Relaxed structures: Pmc21 ScAlN2(110) [wurtzite (10-10)] on Pnnm In4Se3(010)

3 cells of ScAlN2(110) on 2 of In4Se3(010), with [1-11] along [001]; the film is strained by +3.6% and −2.9% in the plane and −0.3% along its normal. The learned potential PET-MAD placed the film on the substrate, for up to three pairs of terminations. DFT then relaxed up to 6 Å on each side of the interface, with the rest of the substrate held and the rest of the film rigid, and the same atoms of each slab alone.

The interface (42 Al, 48 In, 84 N, 42 Sc and 36 Se atoms), relaxed in r2SCAN+rVV10:
252
Lattice="8.1703 0 0 0 12.3722 0 0 0 60.48" pbc="T T F"
Se 4.082 8.149 7.346
Se 8.167 8.149 7.346
In 4.083 11.017 7.713
In 8.169 11.017 7.713
In 2.038 7.889 8.975
In 6.123 7.889 8.975
Se 2.042 10.443 10.019
Se 6.128 10.443 10.019
In 2.05 6.507 11.387
In 6.135 6.507 11.387
In -0.001 10.434 11.848
In 4.084 10.434 11.848
Se 2.051 1.744 11.871
Se 6.136 1.744 11.871
Se 0.005 7.881 12.634
Se 4.09 7.881 12.634
In 2.04 4.151 12.92
In 6.125 4.151 12.92
In 0.011 0.523 13.168
In 4.096 0.523 13.168
Se 0 4.319 14.674
Se 4.085 4.319 14.674
In 2.043 7.49 15.031
In 6.128 7.49 15.031
Se 2.043 10.444 15.039
Se 6.128 10.444 15.039
In 0 1.779 15.636
In 4.085 1.779 15.636
In 0 10.593 16.709
In 4.085 10.593 16.709
Se 2.043 1.928 17.307
Se 6.128 1.928 17.307
In 2.043 4.882 17.315
In 6.128 4.882 17.315
Se 0 8.053 17.672
Se 4.085 8.053 17.672
In 0 12.056 19.063
In 4.085 12.056 19.063
In 2.043 8.176 19.429
In 6.128 8.176 19.429
Se 0 4.465 19.702
Se 4.085 4.465 19.702
Se 2.043 10.651 20.366
Se 6.128 10.651 20.366
In 0 1.99 20.639
In 4.085 1.99 20.639
In 2.043 5.87 21.005
In 6.128 5.87 21.005
Se 2.043 1.867 22.396
Se 6.128 1.867 22.396
Se 0 8.114 22.761
Se 4.085 8.114 22.761
In 0 11.068 22.753
In 4.085 11.068 22.753
In 2.043 4.407 23.359
In 6.128 4.407 23.359
In 2.043 7.965 24.432
In 6.128 7.965 24.432
In 0 1.304 25.037
In 4.085 1.304 25.037
Se 0 4.258 25.029
Se 4.085 4.258 25.029
Se 2.043 10.506 25.394
Se 6.128 10.506 25.394
In 2.055 6.675 26.917
In 6.141 6.734 26.935
In 0 10.305 27.112
In 4.087 10.318 27.122
Se 6.101 1.909 27.322
Se 2.037 1.787 27.549
Se 0.022 7.971 28.235
Se 4.082 7.974 28.234
In 4.178 0.371 28.528
In 8.048 0.368 28.48
In 2.067 4.333 28.474
In 6.107 4.386 28.457
Se 4.102 4.321 30.247
Se 0.021 4.358 30.242
In 7.902 1.765 30.834
In 4.212 1.74 30.929
Se 1.941 1.441 32.28
Se 6.138 2.143 32.785
In 1.512 4.163 32.984
In 4.739 7.022 33.02
Sc 2.191 0.09 34.712
Sc 7.516 8.114 34.736
N 0.56 3.423 34.85
Sc 4.755 3.809 34.772
N 3.307 7.479 34.786
N 5.746 5.687 34.906
N 6.025 11.642 34.926
Al 7.599 2 34.991
Al 2.182 6.094 35.099
N 0.381 9.754 35.051
N 3.25 1.721 35.19
Al 4.962 10.282 35.238
N 0.398 0.527 35.604
N 3.068 4.602 35.73
Sc 7.505 4.894 35.74
N 5.768 8.678 35.682
Sc 2.175 9.059 35.698
Al 7.619 11.233 35.714
Sc 4.983 0.799 35.802
N 0.561 6.7 35.812
N 3.302 10.891 35.808
N 6.101 2.668 35.923
Al 2.083 2.994 35.89
Al 4.806 7.046 35.865
Sc 0.737 0.805 37.667
Sc 3.479 4.933 37.727
N 4.589 6.793 37.736
Al 0.866 7.093 37.716
N 2.002 8.579 37.717
Sc 6.268 9.128 37.677
N 7.391 10.995 37.704
Al 3.591 11.222 37.733
N 4.717 0.326 37.79
N 1.831 2.708 37.757
Al 6.316 2.984 37.79
N 7.41 4.501 37.771
N 4.531 9.781 38.544
N 7.236 1.539 38.576
N 1.771 5.673 38.57
Al 3.551 8.143 38.641
Sc 3.561 1.8 38.654
N 4.764 3.587 38.743
Al 0.799 4.037 38.663
Sc 6.311 5.974 38.683
N 7.51 7.757 38.71
Sc 0.89 10.067 38.656
N 2.064 11.864 38.715
Al 6.282 12.267 38.659
N 0.592 3.717 40.544
N 3.316 7.841 40.544
N 6.039 11.965 40.544
Sc 7.617 1.863 40.556
Al 5.015 3.972 40.609
Sc 2.17 5.987 40.556
Al 7.738 8.096 40.609
Sc 4.894 10.111 40.556
Al 2.291 12.22 40.609
N 3.387 1.369 40.66
N 6.11 5.493 40.66
N 0.663 9.617 40.66
Al 4.963 0.898 41.527
N 5.916 2.537 41.454
Al 7.687 5.022 41.527
N 0.469 6.661 41.454
Al 2.24 9.146 41.527
N 3.192 10.785 41.454
N 0.747 0.502 41.601
Sc 2.269 2.848 41.569
N 3.47 4.626 41.601
Sc 4.993 6.972 41.569
N 6.194 8.75 41.601
Sc 7.716 11.096 41.569
N 4.733 0.582 43.431
Sc 6.311 2.852 43.443
N 7.457 4.706 43.431
Sc 0.864 6.976 43.443
N 2.01 8.83 43.431
Sc 3.588 11.1 43.443
Al 0.986 0.836 43.496
N 2.081 2.358 43.547
Al 3.709 4.96 43.496
N 4.804 6.482 43.547
Al 6.432 9.084 43.496
N 7.528 10.606 43.547
N 4.61 3.525 44.341
N 7.333 7.649 44.341
N 1.886 11.774 44.341
Al 3.658 1.887 44.414
Al 6.381 6.011 44.414
Al 0.934 10.135 44.414
N 7.611 1.491 44.488
Sc 0.964 3.836 44.456
N 2.164 5.615 44.488
Sc 3.687 7.96 44.456
N 4.888 9.739 44.488
Sc 6.41 12.084 44.456
N 3.428 1.57 46.318
Sc 5.005 3.84 46.33
N 6.151 5.694 46.318
Sc 7.729 7.964 46.33
N 0.704 9.818 46.318
Sc 2.282 12.088 46.33
Al 7.85 1.825 46.383
N 0.775 3.346 46.434
Al 2.403 5.949 46.383
N 3.499 7.471 46.434
Al 5.127 10.073 46.383
N 6.222 11.594 46.434
N 0.581 0.39 47.228
N 3.304 4.514 47.228
N 6.027 8.638 47.228
Sc 5.105 0.701 47.343
Al 2.352 2.875 47.301
Sc 7.828 4.825 47.343
Al 5.075 6.999 47.301
Sc 2.381 8.949 47.343
Al 7.799 11.123 47.301
N 6.306 2.48 47.375
N 0.859 6.604 47.375
N 3.582 10.728 47.375
Sc 0.961 0.713 49.221
N 2.111 2.578 49.192
Sc 3.684 4.837 49.221
N 4.834 6.702 49.192
Sc 6.408 8.961 49.221
N 7.558 10.826 49.192
N 4.902 0.218 49.332
Al 6.531 2.812 49.27
N 7.626 4.342 49.332
Al 1.085 6.936 49.27
N 2.179 8.466 49.332
Al 3.808 11.06 49.27
N 7.439 1.401 50.133
Al 1.058 3.882 50.149
N 1.992 5.525 50.133
Al 3.781 8.007 50.149
N 4.716 9.649 50.133
Al 6.505 12.131 50.149
Sc 3.762 1.716 50.183
N 4.988 3.455 50.225
Sc 6.485 5.84 50.183
N 7.711 7.579 50.225
Sc 1.038 9.964 50.183
N 2.264 11.703 50.225
N 0.844 3.561 52.072
N 3.568 7.685 52.072
N 6.291 11.809 52.072
N 3.53 1.222 52.203
Sc 7.836 1.721 52.163
Al 5.194 3.776 52.179
N 6.254 5.346 52.203
Sc 2.389 5.845 52.163
Al 7.917 7.9 52.179
N 0.807 9.47 52.203
Sc 5.112 9.969 52.163
Al 2.47 12.024 52.179
Al 5.238 0.854 52.662
Al 7.961 4.978 52.662
Al 2.514 9.102 52.662
N 0.894 0.256 53.004
N 6.114 2.371 53.001
N 3.618 4.38 53.004
N 0.667 6.495 53.001
N 6.341 8.504 53.004
N 3.391 10.619 53.001
Sc 2.496 2.766 53.135
Sc 5.22 6.89 53.135
Sc 7.943 11.014 53.135

The strained slab of Pmc21 ScAlN2(110) [wurtzite (10-10)] alone (42 Al, 84 N and 42 Sc atoms), relaxed in r2SCAN+rVV10:
168
Lattice="8.1703 0 0 0 12.3722 0 0 0 32" pbc="T T F"
Sc 4.812 4.026 6.826
Sc 7.535 8.15 6.826
Sc 2.088 12.274 6.826
N 0.535 3.432 6.915
N 3.258 7.556 6.915
N 5.981 11.681 6.915
N 3.122 1.585 7.032
N 5.845 5.709 7.032
N 0.398 9.833 7.032
Al 7.667 2.049 7.286
Al 2.22 6.173 7.286
Al 4.944 10.297 7.286
N 0.355 0.486 7.724
N 3.079 4.61 7.724
N 5.802 8.734 7.724
Sc 4.879 0.803 7.789
Al 2.099 2.975 7.783
Sc 7.603 4.927 7.789
Al 4.822 7.099 7.783
Sc 2.156 9.051 7.789
Al 7.546 11.223 7.783
N 6.021 2.637 7.9
N 0.574 6.761 7.9
N 3.297 10.885 7.9
Sc 0.768 0.824 9.747
N 1.878 2.7 9.744
Sc 3.491 4.948 9.747
N 4.601 6.824 9.744
Sc 6.215 9.073 9.747
N 7.325 10.948 9.744
N 4.694 0.344 9.811
Al 6.301 2.978 9.807
N 7.417 4.468 9.811
Al 0.854 7.102 9.807
N 1.97 8.592 9.811
Al 3.577 11.227 9.807
N 7.226 1.536 10.602
N 1.779 5.66 10.602
N 4.503 9.784 10.602
Sc 3.572 1.821 10.707
Al 0.814 4.013 10.685
Sc 6.295 5.946 10.707
Al 3.537 8.137 10.685
Sc 0.848 10.07 10.707
Al 6.261 12.261 10.685
N 4.768 3.607 10.773
N 7.491 7.73 10.773
N 2.045 11.855 10.773
Sc 7.606 1.859 12.599
N 0.581 3.713 12.587
Sc 2.159 5.983 12.599
N 3.304 7.838 12.587
Sc 4.882 10.107 12.599
N 6.028 11.961 12.587
N 3.375 1.365 12.703
Al 5.003 3.968 12.652
N 6.099 5.489 12.703
Al 7.727 8.092 12.652
N 0.652 9.614 12.703
Al 2.28 12.216 12.652
N 5.904 2.533 13.498
N 0.458 6.657 13.498
N 3.181 10.781 13.498
N 0.736 0.499 13.644
Al 4.952 0.894 13.571
Sc 2.258 2.844 13.612
N 3.459 4.623 13.644
Al 7.676 5.018 13.571
Sc 4.982 6.968 13.612
N 6.182 8.747 13.644
Al 2.229 9.142 13.571
Sc 7.705 11.092 13.612
N 4.722 0.578 15.474
Al 0.974 0.833 15.539
Sc 6.3 2.848 15.486
N 7.445 4.702 15.474
Al 3.698 4.957 15.539
Sc 0.853 6.972 15.486
N 1.999 8.826 15.474
Al 6.421 9.081 15.539
Sc 3.577 11.096 15.486
N 2.07 2.354 15.59
N 4.793 6.478 15.59
N 7.517 10.602 15.59
N 4.599 3.522 16.385
N 7.322 7.646 16.385
N 1.875 11.77 16.385
N 7.6 1.487 16.531
Al 3.646 1.883 16.458
Sc 0.952 3.832 16.499
N 2.153 5.611 16.531
Al 6.37 6.007 16.458
Sc 3.676 7.957 16.499
N 4.877 9.735 16.531
Al 0.923 10.131 16.458
Sc 6.399 12.081 16.499
N 3.416 1.567 18.361
Al 7.839 1.821 18.426
Sc 4.994 3.837 18.373
N 6.14 5.691 18.361
Al 2.392 5.945 18.426
Sc 7.718 7.961 18.373
N 0.693 9.815 18.361
Al 5.115 10.069 18.426
Sc 2.271 12.085 18.373
N 0.764 3.343 18.477
N 3.487 7.467 18.477
N 6.211 11.591 18.477
N 0.569 0.386 19.272
Al 2.341 2.871 19.345
N 3.293 4.51 19.272
Al 5.064 6.996 19.345
N 6.016 8.634 19.272
Al 7.787 11.12 19.345
Sc 5.093 0.697 19.386
N 6.294 2.476 19.418
Sc 7.817 4.821 19.386
N 0.848 6.6 19.418
Sc 2.37 8.945 19.386
N 3.571 10.724 19.418
N 2.099 2.574 21.236
N 4.823 6.698 21.236
N 7.546 10.822 21.236
Sc 0.95 0.709 21.265
Al 6.52 2.809 21.313
Sc 3.673 4.833 21.265
Al 1.073 6.933 21.313
Sc 6.396 8.957 21.265
Al 3.797 11.057 21.313
N 4.891 0.215 21.375
N 7.615 4.339 21.375
N 2.168 8.463 21.375
N 7.428 1.397 22.176
Sc 3.751 1.712 22.226
Al 1.047 3.879 22.193
N 1.981 5.521 22.176
Sc 6.474 5.837 22.226
Al 3.77 8.003 22.193
N 4.705 9.645 22.176
Sc 1.027 9.961 22.226
Al 6.493 12.127 22.193
N 4.977 3.451 22.269
N 7.7 7.575 22.269
N 2.253 11.699 22.269
N 0.833 3.558 24.116
N 3.557 7.682 24.116
N 6.28 11.806 24.116
N 3.519 1.218 24.246
Sc 7.825 1.717 24.206
Al 5.183 3.773 24.222
N 6.243 5.342 24.246
Sc 2.378 5.841 24.206
Al 7.906 7.897 24.222
N 0.796 9.466 24.246
Sc 5.101 9.965 24.206
Al 2.459 12.021 24.222
Al 5.226 0.85 24.706
Al 7.95 4.974 24.706
Al 2.503 9.098 24.706
N 0.883 0.252 25.047
N 6.103 2.368 25.044
N 3.607 4.376 25.047
N 0.656 6.492 25.044
N 6.33 8.5 25.047
N 3.38 10.616 25.044
Sc 2.485 2.762 25.178
Sc 5.208 6.886 25.178
Sc 7.932 11.01 25.178
